Relaxed structures from a DFT study of an adlayer of CH3O on Mo/N-terminated β-Mo2N(001)

They can include metastable forms and reference structures, such as a clean host or a free molecule. Learned potentials proposed many of the starting structures, and made any amorphous part.

A slab (C14H42Mo72N36O14), relaxed in rev-vdW-DF2 with the first 72 atoms held:
178
Lattice="12.0037 0 0 -3.0009 9.0027 0 0 0 27.5" pbc="T T F"
Mo 1.511 1.5 6
Mo 7.512 1.5 6
Mo -1.49 4.501 6
Mo 4.511 4.501 6
Mo 1.51 7.502 6
Mo 7.512 7.502 6
N 0.01 0 6.094
N 6.012 0 6.094
N 3.011 3.001 6.094
N 9.013 3.001 6.094
N 0.01 6.002 6.094
N 6.012 6.002 6.094
Mo 4.511 1.5 6.189
Mo 10.513 1.5 6.189
Mo 1.511 4.501 6.189
Mo 7.512 4.501 6.189
Mo -1.49 7.502 6.189
Mo 4.511 7.502 6.189
Mo 3.011 0 7.997
Mo 9.013 0 7.997
Mo 0.01 3.001 7.997
Mo 6.012 3.001 7.997
Mo 3.011 6.002 7.997
Mo 9.013 6.002 7.997
N 1.511 1.5 8.091
N 7.512 1.5 8.091
N -1.49 4.501 8.091
N 4.511 4.501 8.091
N 1.51 7.502 8.091
N 7.512 7.502 8.091
Mo 0.01 0 8.185
Mo 6.012 0 8.185
Mo 3.011 3.001 8.185
Mo 9.013 3.001 8.185
Mo 0.01 6.002 8.185
Mo 6.012 6.002 8.185
Mo 4.511 1.5 9.993
Mo 10.513 1.5 9.993
Mo 1.511 4.501 9.993
Mo 7.512 4.501 9.993
Mo -1.49 7.502 9.993
Mo 4.511 7.502 9.993
N 3.011 0 10.088
N 9.013 0 10.088
N 0.01 3.001 10.088
N 6.012 3.001 10.088
N 3.011 6.002 10.088
N 9.013 6.002 10.088
Mo 1.511 1.5 10.182
Mo 7.512 1.5 10.182
Mo -1.49 4.501 10.182
Mo 4.511 4.501 10.182
Mo 1.51 7.502 10.182
Mo 7.512 7.502 10.182
Mo 0.01 0 11.99
Mo 6.012 0 11.99
Mo 3.011 3.001 11.99
Mo 9.013 3.001 11.99
Mo 0.01 6.002 11.99
Mo 6.012 6.002 11.99
N 4.511 1.5 12.084
N 10.513 1.5 12.084
N 1.511 4.501 12.084
N 7.512 4.501 12.084
N -1.49 7.502 12.084
N 4.511 7.502 12.084
Mo 3.011 0 12.178
Mo 9.013 0 12.178
Mo 0.01 3.001 12.178
Mo 6.012 3.001 12.178
Mo 3.011 6.002 12.178
Mo 9.013 6.002 12.178
Mo -1.475 4.5 13.887
Mo 4.502 4.475 13.879
N 0.003 0.009 14.019
N 6.087 -0.001 14.045
N 3.005 2.951 14.005
N 9.015 2.987 14.03
N -0.01 6.016 14.077
N 5.994 5.976 14.108
Mo 1.479 7.505 14.093
Mo 7.457 7.509 14.113
Mo 1.592 1.44 14.221
Mo 4.623 1.488 14.237
Mo 10.627 1.58 14.226
Mo 1.46 4.425 14.216
Mo 7.482 4.441 14.25
Mo 4.393 7.374 14.197
Mo 7.653 1.412 14.316
Mo -1.472 7.576 14.317
N 1.822 0.099 15.864
N 4.353 4.465 15.899
N 10.382 4.509 15.913
Mo 2.934 5.904 15.884
Mo 8.913 5.914 15.905
Mo 3.162 2.79 16.027
Mo 8.77 8.867 16.044
N 8.128 0.531 16.096
Mo 9.166 2.839 16.091
Mo 6.005 3.34 16.116
Mo 0.056 3.371 16.096
Mo 2.989 8.903 16.116
Mo 0.006 6.041 16.151
Mo 5.972 6.029 16.201
N 1.5 7.468 16.22
N 7.346 7.455 16.266
Mo 3.532 0.094 17.211
O 1.584 2.726 17.269
O 7.534 2.804 17.316
Mo 9.337 0.094 17.533
O 4.187 2.232 17.699
O -0.574 7.338 17.739
O 0.031 4.661 17.818
O 5.936 4.676 17.835
O 8.898 5.432 17.789
O 2.953 5.467 17.786
H 1.178 0.823 17.876
O 9.964 2.229 17.871
O 5.452 7.307 17.974
H 7.27 0.951 18.125
H -0.115 2.023 18.133
O 2.412 8.937 18.139
C 0.965 1.846 18.166
O 8.243 8.893 18.186
C 7.087 1.987 18.367
H 6.017 2.124 18.454
H 3.989 4.008 18.714
H 1.599 6.698 18.695
H 9.258 7.171 18.724
H 10.142 4.021 18.834
C 2.619 6.328 18.813
C 8.611 6.318 18.817
H 7.587 6.689 18.751
H 3.267 7.182 18.768
C 3.892 2.936 18.915
H 1.702 4.135 18.932
H 7.62 4.152 18.921
O 2.977 0.421 19.099
C 9.906 2.981 19.081
C 0.657 4.399 19.071
C 6.594 4.47 19.08
C -0.669 6.985 19.11
H 1.316 2.013 19.187
H -1.073 5.976 19.174
H 7.56 2.215 19.319
H 2.89 2.717 19.274
H 4.875 5.957 19.402
C 5.283 6.965 19.353
C 5.656 0.076 19.523
O 8.979 0.373 19.486
C 11.601 0.037 19.551
H 8.93 2.952 19.569
H 0.131 3.594 19.586
H 0.299 7.041 19.622
H -2.32 8.967 19.649
H 6.728 0.035 19.732
H 4.59 2.63 19.704
H 6.042 3.736 19.675
H 0.607 5.26 19.732
H 6.632 5.368 19.675
H -1.329 7.657 19.651
H 10.625 2.584 19.807
H 2.731 5.832 19.8
H 8.779 5.835 19.803
H 5.29 1.035 19.898
H 11.289 1.006 19.949
H 6.232 7.035 19.901
H 4.599 7.639 19.86
H 2.146 8.287 20.092
H 8.129 8.261 20.171
C 2.935 0.548 20.482
C 8.88 0.603 20.843
H 1.964 0.991 20.791
H 3.714 1.205 20.907
H 0.018 8.576 21.002
H 8.088 1.35 21.075
H 9.817 0.985 21.299
H 5.61 8.677 21.396

A slab (C14H42Mo72N36O14), relaxed in rev-vdW-DF2 with the first 72 atoms held:
178
Lattice="12.0037 0 0 -3.0009 9.0027 0 0 0 27.5" pbc="T T F"
Mo 1.511 1.5 6
Mo 7.512 1.5 6
Mo -1.49 4.501 6
Mo 4.511 4.501 6
Mo 1.51 7.502 6
Mo 7.512 7.502 6
N 0.01 0 6.094
N 6.012 0 6.094
N 3.011 3.001 6.094
N 9.013 3.001 6.094
N 0.01 6.002 6.094
N 6.012 6.002 6.094
Mo 4.511 1.5 6.189
Mo 10.513 1.5 6.189
Mo 1.511 4.501 6.189
Mo 7.512 4.501 6.189
Mo -1.49 7.502 6.189
Mo 4.511 7.502 6.189
Mo 3.011 0 7.997
Mo 9.013 0 7.997
Mo 0.01 3.001 7.997
Mo 6.012 3.001 7.997
Mo 3.011 6.002 7.997
Mo 9.013 6.002 7.997
N 1.511 1.5 8.091
N 7.512 1.5 8.091
N -1.49 4.501 8.091
N 4.511 4.501 8.091
N 1.51 7.502 8.091
N 7.512 7.502 8.091
Mo 0.01 0 8.185
Mo 6.012 0 8.185
Mo 3.011 3.001 8.185
Mo 9.013 3.001 8.185
Mo 0.01 6.002 8.185
Mo 6.012 6.002 8.185
Mo 4.511 1.5 9.993
Mo 10.513 1.5 9.993
Mo 1.511 4.501 9.993
Mo 7.512 4.501 9.993
Mo -1.49 7.502 9.993
Mo 4.511 7.502 9.993
N 3.011 0 10.088
N 9.013 0 10.088
N 0.01 3.001 10.088
N 6.012 3.001 10.088
N 3.011 6.002 10.088
N 9.013 6.002 10.088
Mo 1.511 1.5 10.182
Mo 7.512 1.5 10.182
Mo -1.49 4.501 10.182
Mo 4.511 4.501 10.182
Mo 1.51 7.502 10.182
Mo 7.512 7.502 10.182
Mo 0.01 0 11.99
Mo 6.012 0 11.99
Mo 3.011 3.001 11.99
Mo 9.013 3.001 11.99
Mo 0.01 6.002 11.99
Mo 6.012 6.002 11.99
N 4.511 1.5 12.084
N 10.513 1.5 12.084
N 1.511 4.501 12.084
N 7.512 4.501 12.084
N -1.49 7.502 12.084
N 4.511 7.502 12.084
Mo 3.011 0 12.178
Mo 9.013 0 12.178
Mo 0.01 3.001 12.178
Mo 6.012 3.001 12.178
Mo 3.011 6.002 12.178
Mo 9.013 6.002 12.178
Mo -1.502 4.527 13.919
Mo 4.487 4.484 13.909
N 0.014 0.001 14.045
N 6.072 0.008 14.023
N 2.997 2.955 14.014
N 9.023 2.999 14.04
N 0.006 6.021 14.043
Mo 1.504 7.498 13.969
N 5.999 5.983 14.082
Mo 7.51 7.478 14.111
Mo 1.597 1.426 14.231
Mo 7.589 1.45 14.234
Mo 4.625 1.517 14.248
Mo 10.614 1.548 14.241
Mo 1.477 4.449 14.223
Mo 4.391 7.381 14.177
Mo 7.483 4.461 14.265
Mo -1.472 7.539 14.32
N 1.918 0.046 15.867
N 4.311 4.502 15.942
Mo 2.922 5.978 15.943
Mo 3.136 2.807 16.041
N 10.34 4.549 15.957
N 1.524 7.553 16.02
N 8.057 0.732 16.084
Mo 9.122 2.824 16.076
Mo -0.005 3.334 16.081
Mo 0.039 5.999 16.101
Mo 8.874 5.958 16.115
Mo 5.962 6.135 16.146
Mo 8.89 8.843 16.087
Mo 3.091 8.972 16.085
Mo 6 3.448 16.169
N 7.357 7.539 16.23
Mo 3.667 0.126 17.146
Mo 9.543 0.321 17.336
O 1.515 2.633 17.253
O 7.575 2.985 17.399
O 5.267 7.633 17.596
O 4.159 2.263 17.718
O -0.004 4.608 17.745
O -0.021 7.248 17.697
O 10.182 2.35 17.777
O 5.832 4.785 17.842
H 1.229 0.701 17.903
O 2.881 5.749 17.889
H 7.287 1.082 18.102
O 8.762 5.694 18.058
O 2.512 8.863 18.122
C 0.963 1.722 18.172
H -0.113 1.854 18.172
H 5.956 2.204 18.329
O 8.285 8.574 18.309
C 7.035 2.098 18.352
H -1.832 7.651 18.503
H 3.841 4.032 18.705
H -1.231 6 18.657
C -0.952 7.045 18.714
H 10.184 4.105 18.796
C 3.754 2.958 18.905
H 1.652 4.274 18.925
C 5.334 7.182 18.935
O 3.031 0.374 19.033
C 9.94 3.063 18.991
C 0.58 4.405 19.016
H 4.855 6.213 18.972
H 7.361 4.262 19.117
C 6.312 4.518 19.15
C 2.571 6.305 19.131
O 9.011 0.609 19.234
H 1.326 1.905 19.186
H 2.736 2.719 19.193
H 1.551 6.703 19.16
H 8.903 2.989 19.31
H 6.378 7.133 19.259
H 7.384 2.321 19.364
C 8.671 5.953 19.43
H 3.243 7.106 19.376
C 5.689 0.161 19.493
H 0.152 3.525 19.497
H 5.758 3.7 19.602
H 4.824 7.862 19.609
C 8.588 8.923 19.642
H 5.334 1.164 19.738
H 4.39 2.665 19.748
H 0.356 5.257 19.666
H 7.721 6.413 19.703
H -0.526 7.263 19.702
H 6.744 0.109 19.765
H 10.565 2.655 19.794
H 6.178 5.366 19.819
H 9.439 6.625 19.815
H 11.395 0.975 19.872
H 2.689 5.541 19.928
H -2.362 8.727 19.868
H 8.773 5.021 20.015
H 2.126 8.462 20.118
H 7.985 8.324 20.342
C 2.971 0.48 20.414
C 8.953 0.703 20.614
H 2.008 0.941 20.719
H 3.763 1.105 20.867
H 8.06 1.293 20.919
H 0.022 8.498 20.925
H 9.826 1.2 21.077
H 5.856 8.709 21.096

A slab (C14H42Mo72N36O14), relaxed in rev-vdW-DF2 with the first 72 atoms held:
178
Lattice="12.0037 0 0 -3.0009 9.0027 0 0 0 27.5" pbc="T T F"
Mo 1.511 1.5 6
Mo 7.512 1.5 6
Mo -1.49 4.501 6
Mo 4.511 4.501 6
Mo 1.51 7.502 6
Mo 7.512 7.502 6
N 0.01 0 6.094
N 6.012 0 6.094
N 3.011 3.001 6.094
N 9.013 3.001 6.094
N 0.01 6.002 6.094
N 6.012 6.002 6.094
Mo 4.511 1.5 6.189
Mo 10.513 1.5 6.189
Mo 1.511 4.501 6.189
Mo 7.512 4.501 6.189
Mo -1.49 7.502 6.189
Mo 4.511 7.502 6.189
Mo 3.011 0 7.997
Mo 9.013 0 7.997
Mo 0.01 3.001 7.997
Mo 6.012 3.001 7.997
Mo 3.011 6.002 7.997
Mo 9.013 6.002 7.997
N 1.511 1.5 8.091
N 7.512 1.5 8.091
N -1.49 4.501 8.091
N 4.511 4.501 8.091
N 1.51 7.502 8.091
N 7.512 7.502 8.091
Mo 0.01 0 8.185
Mo 6.012 0 8.185
Mo 3.011 3.001 8.185
Mo 9.013 3.001 8.185
Mo 0.01 6.002 8.185
Mo 6.012 6.002 8.185
Mo 4.511 1.5 9.993
Mo 10.513 1.5 9.993
Mo 1.511 4.501 9.993
Mo 7.512 4.501 9.993
Mo -1.49 7.502 9.993
Mo 4.511 7.502 9.993
N 3.011 0 10.088
N 9.013 0 10.088
N 0.01 3.001 10.088
N 6.012 3.001 10.088
N 3.011 6.002 10.088
N 9.013 6.002 10.088
Mo 1.511 1.5 10.182
Mo 7.512 1.5 10.182
Mo -1.49 4.501 10.182
Mo 4.511 4.501 10.182
Mo 1.51 7.502 10.182
Mo 7.512 7.502 10.182
Mo 0.01 0 11.99
Mo 6.012 0 11.99
Mo 3.011 3.001 11.99
Mo 9.013 3.001 11.99
Mo 0.01 6.002 11.99
Mo 6.012 6.002 11.99
N 4.511 1.5 12.084
N 10.513 1.5 12.084
N 1.511 4.501 12.084
N 7.512 4.501 12.084
N -1.49 7.502 12.084
N 4.511 7.502 12.084
Mo 3.011 0 12.178
Mo 9.013 0 12.178
Mo 0.01 3.001 12.178
Mo 6.012 3.001 12.178
Mo 3.011 6.002 12.178
Mo 9.013 6.002 12.178
Mo -1.475 4.5 13.886
Mo 4.502 4.475 13.879
N 0.003 0.009 14.019
N 6.087 -0.001 14.046
N 3.005 2.951 14.005
N 9.015 2.986 14.03
N -0.01 6.016 14.078
N 5.993 5.977 14.108
Mo 1.478 7.505 14.093
Mo 7.456 7.509 14.113
Mo 1.591 1.44 14.221
Mo 4.622 1.487 14.236
Mo 10.627 1.58 14.226
Mo 1.459 4.424 14.216
Mo 7.483 4.442 14.249
Mo 4.393 7.374 14.197
Mo 7.654 1.411 14.317
Mo -1.472 7.576 14.317
N 1.821 0.1 15.864
N 4.352 4.463 15.899
N 10.383 4.509 15.912
Mo 2.934 5.903 15.882
Mo 8.913 5.914 15.904
Mo 3.16 2.788 16.027
Mo 8.769 8.865 16.043
N 8.127 0.524 16.097
Mo 9.166 2.84 16.091
Mo 6.004 3.336 16.113
Mo 0.056 3.37 16.096
Mo 2.988 8.901 16.116
Mo 0.006 6.041 16.151
Mo 5.971 6.023 16.201
N 1.5 7.467 16.22
N 7.345 7.451 16.267
Mo 3.531 0.094 17.21
O 1.582 2.726 17.27
O 7.533 2.801 17.313
Mo 9.334 0.085 17.533
O 4.187 2.231 17.698
O -0.577 7.339 17.738
O 0.031 4.662 17.818
O 5.935 4.669 17.834
O 8.898 5.43 17.788
O 2.951 5.463 17.784
H 1.175 0.824 17.88
O 9.962 2.226 17.87
O 5.457 7.296 17.98
H 7.269 0.949 18.121
H -0.115 2.027 18.139
O 2.411 8.935 18.138
C 0.965 1.847 18.171
O 8.242 8.894 18.183
C 7.088 1.985 18.365
H 6.019 2.123 18.455
H 3.993 4.006 18.714
H 1.604 6.701 18.695
H 7.589 6.694 18.748
H 9.261 7.17 18.719
H 10.14 4.017 18.835
C 2.623 6.327 18.811
C 8.613 6.319 18.814
H 3.274 7.178 18.763
C 3.895 2.935 18.915
H 1.702 4.133 18.931
H 7.623 4.147 18.915
O 2.978 0.42 19.097
C 9.905 2.977 19.081
C 0.658 4.401 19.072
C 6.599 4.467 19.077
C -0.668 6.985 19.11
H 1.319 2.015 19.191
H -1.071 5.976 19.174
H 7.564 2.212 19.315
H 2.892 2.717 19.275
H 4.878 5.95 19.411
C 5.285 6.958 19.359
C 11.6 0.035 19.548
C 5.658 0.072 19.522
O 8.978 0.368 19.486
H 8.931 2.948 19.572
H 0.129 3.599 19.59
H 0.301 7.043 19.618
H -2.321 8.966 19.646
H 6.731 0.031 19.727
H 4.593 2.627 19.702
H 6.048 3.737 19.678
H 0.612 5.264 19.73
H 6.64 5.367 19.668
H -1.327 7.656 19.652
H 10.627 2.581 19.805
H 2.735 5.832 19.799
H 8.78 5.837 19.801
H 5.293 1.03 19.9
H 11.287 1.003 19.949
H 6.234 7.03 19.908
H 4.601 7.633 19.863
H 2.151 8.282 20.092
H 8.13 8.257 20.166
C 2.937 0.545 20.48
C 8.878 0.598 20.843
H 1.964 0.98 20.793
H 3.712 1.208 20.905
H 0.03 8.573 21
H 8.084 1.342 21.075
H 9.814 0.983 21.299
H 5.611 8.671 21.397

A slab (C14H42Mo72N36O14), relaxed in rev-vdW-DF2 with the first 72 atoms held:
178
Lattice="12.0037 0 0 -3.0009 9.0027 0 0 0 27.5" pbc="T T F"
Mo 1.511 1.5 6
Mo 7.512 1.5 6
Mo -1.49 4.501 6
Mo 4.511 4.501 6
Mo 1.51 7.502 6
Mo 7.512 7.502 6
N 0.01 0 6.094
N 6.012 0 6.094
N 3.011 3.001 6.094
N 9.013 3.001 6.094
N 0.01 6.002 6.094
N 6.012 6.002 6.094
Mo 4.511 1.5 6.189
Mo 10.513 1.5 6.189
Mo 1.511 4.501 6.189
Mo 7.512 4.501 6.189
Mo -1.49 7.502 6.189
Mo 4.511 7.502 6.189
Mo 3.011 0 7.997
Mo 9.013 0 7.997
Mo 0.01 3.001 7.997
Mo 6.012 3.001 7.997
Mo 3.011 6.002 7.997
Mo 9.013 6.002 7.997
N 1.511 1.5 8.091
N 7.512 1.5 8.091
N -1.49 4.501 8.091
N 4.511 4.501 8.091
N 1.51 7.502 8.091
N 7.512 7.502 8.091
Mo 0.01 0 8.185
Mo 6.012 0 8.185
Mo 3.011 3.001 8.185
Mo 9.013 3.001 8.185
Mo 0.01 6.002 8.185
Mo 6.012 6.002 8.185
Mo 4.511 1.5 9.993
Mo 10.513 1.5 9.993
Mo 1.511 4.501 9.993
Mo 7.512 4.501 9.993
Mo -1.49 7.502 9.993
Mo 4.511 7.502 9.993
N 3.011 0 10.088
N 9.013 0 10.088
N 0.01 3.001 10.088
N 6.012 3.001 10.088
N 3.011 6.002 10.088
N 9.013 6.002 10.088
Mo 1.511 1.5 10.182
Mo 7.512 1.5 10.182
Mo -1.49 4.501 10.182
Mo 4.511 4.501 10.182
Mo 1.51 7.502 10.182
Mo 7.512 7.502 10.182
Mo 0.01 0 11.99
Mo 6.012 0 11.99
Mo 3.011 3.001 11.99
Mo 9.013 3.001 11.99
Mo 0.01 6.002 11.99
Mo 6.012 6.002 11.99
N 4.511 1.5 12.084
N 10.513 1.5 12.084
N 1.511 4.501 12.084
N 7.512 4.501 12.084
N -1.49 7.502 12.084
N 4.511 7.502 12.084
Mo 3.011 0 12.178
Mo 9.013 0 12.178
Mo 0.01 3.001 12.178
Mo 6.012 3.001 12.178
Mo 3.011 6.002 12.178
Mo 9.013 6.002 12.178
Mo -1.478 4.507 13.908
N 0.014 0.002 14.022
N 3.005 2.956 14.002
N 9.026 2.989 14.041
Mo 4.482 4.495 13.951
N 3.077 8.988 14.038
N 0.014 6.006 14.059
N 6.003 5.981 14.066
Mo 1.502 7.484 14.082
Mo 7.48 7.508 14.069
Mo 1.59 1.447 14.191
Mo 7.587 1.444 14.231
Mo 4.631 1.49 14.232
Mo 10.614 1.545 14.245
Mo 1.499 4.46 14.235
Mo 4.374 7.355 14.19
Mo 7.485 4.444 14.257
Mo -1.448 7.563 14.284
N 1.935 0.094 15.789
N 10.359 4.536 15.941
Mo 3.191 2.784 16.011
N 4.328 4.507 16.003
Mo 8.915 5.97 15.988
N 8.034 0.728 16.059
Mo 9.127 2.824 16.076
Mo 0.013 3.357 16.086
Mo 0.009 6.034 16.117
Mo 2.941 5.971 16.061
Mo 5.971 6.133 16.124
Mo 8.907 8.84 16.062
Mo 3.063 8.9 16.114
Mo 6.032 3.461 16.197
N 1.481 7.504 16.175
N 7.384 7.52 16.187
Mo 3.614 0.112 17.163
O 1.565 2.62 17.208
Mo 9.573 0.345 17.275
O 7.587 2.924 17.418
O 4.253 2.195 17.65
O 5.297 7.678 17.559
O 10.252 2.377 17.741
O -0.578 7.405 17.659
H 1.298 0.671 17.819
O 0.098 4.631 17.763
O 5.955 4.8 17.87
O 8.849 5.625 17.885
O 2.878 5.785 18.036
H 7.275 1.029 18.143
C 1.046 1.688 18.114
H -0.031 1.813 18.141
O 2.49 8.764 18.146
O 8.341 8.626 18.213
C 7.069 2.055 18.404
H 5.999 2.195 18.434
H 4.048 3.988 18.582
C 3.906 2.934 18.827
H 10.292 4.126 18.765
H 1.77 4.171 18.88
H 5.055 6.231 18.929
C 5.48 7.216 18.883
C 10.008 3.093 18.957
C 0.698 4.271 18.997
C -0.331 6.968 18.985
O 3.105 0.446 19.08
H 1.439 1.852 19.118
H 2.882 2.756 19.14
H 7.542 4.309 19.115
H -0.763 5.983 19.089
H 6.547 7.204 19.13
O 9.099 0.644 19.189
C 6.488 4.568 19.168
C 8.898 6.122 19.181
H 0.744 6.954 19.188
H 9.56 6.968 19.239
H 8.964 3.057 19.254
H 7.48 2.273 19.394
H 0.274 3.342 19.363
C 2.964 6 19.412
C 5.706 0.032 19.511
H 7.922 6.452 19.542
C 8.698 8.946 19.538
H 4.984 7.857 19.603
H 4.551 2.642 19.665
H 5.938 3.769 19.668
H 3.413 6.95 19.662
H -0.813 7.619 19.711
H -2.23 8.801 19.687
H 5.405 1.046 19.79
H 11.462 0.979 19.811
H 10.605 2.666 19.771
H 0.482 5.008 19.774
H 6.381 5.442 19.812
H 3.763 8.933 19.765
H 3.566 5.212 19.914
H 9.257 5.343 19.885
H 1.986 5.986 19.907
H 2.123 8.344 20.134
H 8.167 8.3 20.254
C 3.03 0.594 20.454
C 9.06 0.681 20.571
H 2.064 1.065 20.742
H 3.821 1.234 20.889
H 8.121 1.169 20.915
H 9.893 1.246 21.033
H 0.078 8.629 20.995
H 6.076 8.67 21.023
